Relaxed structures from a DFT study of the aqueous cleavage of the Si-Si bond of Si(SiH3)(PH2)(OH)-SiH3 (a cluster model of silicon with phosphorus) by OH⁻; 3 further explicit waters

They can include metastable forms and fragments. Learned potentials proposed many of the starting structures.

The reactants' complex (16 H, 5 O, 1 P and 3 Si atoms, charge -1, singlet), relaxed in B3LYP-D4 in a continuum of water:
25
pbc="F F F"
O -0.387 -0.26 -0.254
Si 1.138 0.053 0.181
Si 1.416 0.112 2.524
P 1.971 2.068 -0.516
Si 2.672 -1.521 -0.677
O -3.759 1.469 0.142
O -2.241 -0.383 1.616
O -1.707 1.45 -1.78
O -0.878 -2.428 -1.709
H -2.574 -1.293 1.631
H 0.638 1.22 3.147
H 0.966 -1.159 3.159
H 2.848 0.31 2.89
H 1.566 1.928 -1.872
H 0.834 2.831 -0.131
H 2.369 -2.9 -0.202
H 4.065 -1.201 -0.253
H 2.654 -1.551 -2.168
H -0.593 -2.207 -2.607
H -1.521 -0.38 0.914
H -3.104 1.559 -0.587
H -1.188 2.268 -1.787
H -1.167 0.814 -1.22
H -0.686 -1.605 -1.173
H -3.334 0.808 0.733

The products' complex (16 H, 5 O, 1 P and 3 Si atoms, charge -1, singlet), relaxed in B3LYP-D4 in a continuum of water:
25
pbc="F F F"
O 0.071 1.771 0.26
Si -0.06 0.467 1.292
Si -2.355 0.366 1.819
P 1.154 1.049 3.147
Si -0.695 -0.368 -2.879
O 0.511 -0.91 0.716
O -1.149 -2.91 0.286
O 2.669 -0.847 -0.741
O 2.505 1.852 -1.015
H 0.938 1.873 -0.207
H -3.214 0.011 0.652
H -2.858 1.667 2.349
H -2.608 -0.656 2.874
H 0.628 0.036 3.995
H 0.274 2.063 3.617
H -1.748 -0.344 -1.838
H -1.329 -0.548 -4.211
H 0.235 -1.495 -2.632
H 0.056 0.91 -2.871
H -0.525 -2.134 0.431
H -1.809 -2.581 -0.341
H 1.823 -0.91 -0.181
H 2.463 -1.316 -1.563
H 2.385 2.086 -1.948
H 2.639 0.867 -1.011

An intermediate (16 H, 5 O, 1 P and 3 Si atoms, charge -1, singlet), relaxed in B3LYP-D4 in a continuum of water:
25
pbc="F F F"
O -0.823 -1.819 -0.004
Si -0.578 -0.174 0.396
Si -2.417 1.285 0.561
P -1.079 -0.713 2.872
Si 1.465 0.657 1.215
O -0.154 0.179 -1.313
O 1.602 -2.998 -0.853
O 2.213 -0.679 -2.345
O 0.295 2.83 -1.839
H -1.145 -2.336 0.75
H -2.075 2.419 1.469
H -2.856 1.893 -0.731
H -3.619 0.621 1.145
H -2.197 -1.57 2.655
H -0.159 -1.789 3.041
H 2.413 1.19 0.193
H 2.207 -0.393 1.971
H 1.203 1.766 2.176
H -0.797 -0.145 -1.964
H 1.949 -2.256 -1.394
H 0.734 -2.66 -0.545
H 2.914 -0.126 -1.97
H 1.37 -0.306 -1.978
H 0.112 1.874 -1.663
H -0.579 3.248 -1.846

An intermediate (16 H, 5 O, 1 P and 3 Si atoms, charge -1, singlet), relaxed in B3LYP-D4 in a continuum of water:
25
pbc="F F F"
O 1.209 -0.971 -0.499
Si -0.248 -1.681 -0.153
Si -1.02 -0.982 1.956
P 0.076 -3.912 -0.328
Si 1.905 1.491 1.481
O -1.374 -1.35 -1.313
O -2.508 1.073 -1.163
O -0.229 2.537 -1.374
O 1.216 0.634 -2.755
H 1.499 -0.221 0.15
H -1.311 0.475 2.019
H -0.047 -1.321 3.028
H -2.29 -1.705 2.255
H -1.144 -4.271 0.309
H 0.86 -4.006 0.854
H 1.626 1.491 2.978
H 1.036 2.706 1.139
H 3.238 2.231 1.519
H -1.829 -0.463 -1.269
H -2.899 1.215 -0.288
H -1.71 1.665 -1.191
H 0.326 1.909 -1.9
H 0.207 2.572 -0.502
H 2.13 0.891 -2.946
H 1.281 -0.006 -2.007
